Relaxed structures from a DFT study of the reaction PH2* → PH* + H* (decomposition of an adsorbed fragment; the group's H moves to a surface Si atom that is two bonds from its site) at two neighbouring top atoms (Si-PH2 and bare Si) on otherwise H-covered 4H-SiC(0001)

They can include metastable forms and reference structures, such as a clean host or a free molecule. Learned potentials proposed many of the starting structures, and made any amorphous part.

A slab (C48H24PSi48, net moment 1 μB), relaxed in r2SCAN+rVV10 with the first 36 atoms held:
121
Lattice="10.6518 0 0 -5.3259 9.2247 0 0 0 25" pbc="T T F"
H 1.775 0 6
H 7.101 0 6
H -0.888 1.538 6
H 4.438 1.538 6
H 1.775 3.075 6
H 7.101 3.075 6
H -0.888 4.612 6
H 4.438 4.612 6
H -3.551 6.15 6
H 1.775 6.15 6
H -0.888 7.687 6
H 4.438 7.687 6
C 1.775 0 7.08
C 7.101 0 7.08
C -0.888 1.538 7.08
C 4.438 1.538 7.08
C 1.775 3.075 7.08
C 7.101 3.075 7.08
C -0.888 4.612 7.08
C 4.438 4.612 7.08
C -3.551 6.15 7.08
C 1.775 6.15 7.08
C -0.888 7.687 7.08
C 4.438 7.687 7.08
Si 3.551 0 7.707
Si 8.877 0 7.707
Si 0.888 1.538 7.707
Si 6.213 1.538 7.707
Si -1.775 3.075 7.707
Si 3.551 3.075 7.707
Si 0.888 4.612 7.707
Si 6.213 4.612 7.707
Si -1.775 6.15 7.707
Si 3.551 6.15 7.707
Si -4.438 7.687 7.707
Si 0.888 7.687 7.707
C 3.55 0.001 9.589
C 8.877 0 9.588
C 0.888 1.538 9.59
C 6.214 1.538 9.588
C -1.775 3.075 9.588
C 3.55 3.075 9.59
C 0.888 4.612 9.589
C 6.214 4.612 9.588
C 3.55 6.149 9.588
C -1.775 6.15 9.589
C -4.438 7.687 9.588
C 0.887 7.687 9.588
Si 0 0.001 10.223
Si 5.326 0 10.221
Si 2.663 1.538 10.225
Si 7.989 1.538 10.222
Si 0 3.076 10.224
Si 5.325 3.075 10.223
Si -2.662 4.612 10.221
Si 2.662 4.612 10.226
Si 0.001 6.149 10.224
Si 5.325 6.149 10.221
Si -2.663 7.688 10.222
Si 2.663 7.687 10.222
C 0 0.001 12.113
C 5.327 0 12.109
C 2.662 1.539 12.118
C 7.99 1.538 12.111
C 0 3.077 12.115
C 5.324 3.075 12.113
C -2.662 4.613 12.11
C 2.662 4.611 12.118
C 0.001 6.148 12.116
C 5.324 6.148 12.109
C -2.663 7.689 12.111
C 2.663 7.686 12.11
Si 3.551 0.001 12.738
Si 0.888 1.539 12.745
Si 6.214 1.538 12.737
Si -1.775 3.075 12.74
Si 3.55 3.075 12.749
Si 6.215 4.612 12.735
Si 3.55 6.15 12.741
Si -1.776 6.151 12.737
Si -4.439 7.687 12.735
Si 0.888 7.688 12.738
Si 3.55 9.224 12.737
Si 0.888 4.61 12.752
C 3.559 0.002 14.627
C 0.883 1.545 14.636
C 6.217 1.538 14.62
C -1.775 3.076 14.626
C 3.552 3.076 14.637
C 0.887 4.613 14.646
C 6.218 4.612 14.615
C 3.55 6.15 14.626
C -1.778 6.155 14.619
C 0.887 7.689 14.621
C 6.208 7.679 14.621
C 3.549 9.222 14.618
Si 7.102 0 15.239
Si 4.447 1.538 15.245
Si 9.755 1.533 15.245
Si 7.1 3.076 15.239
Si -0.897 4.619 15.243
Si 4.448 4.618 15.245
Si 7.101 6.148 15.241
Si 1.776 6.158 15.248
Si -0.886 7.686 15.244
Si 4.435 7.688 15.245
Si -3.552 9.219 15.219
Si 1.778 3.075 15.284
H 7.103 0.001 16.731
H 4.468 1.532 16.735
H 9.72 1.508 16.733
H 7.095 3.078 16.731
H -0.938 4.647 16.732
H 4.488 4.638 16.731
H 7.102 6.144 16.732
H 1.775 6.185 16.738
H -0.884 7.681 16.735
H 4.437 7.693 16.735
H 1.966 1.699 17.635
P 1.904 3.122 17.561
H 0.497 3.148 17.735
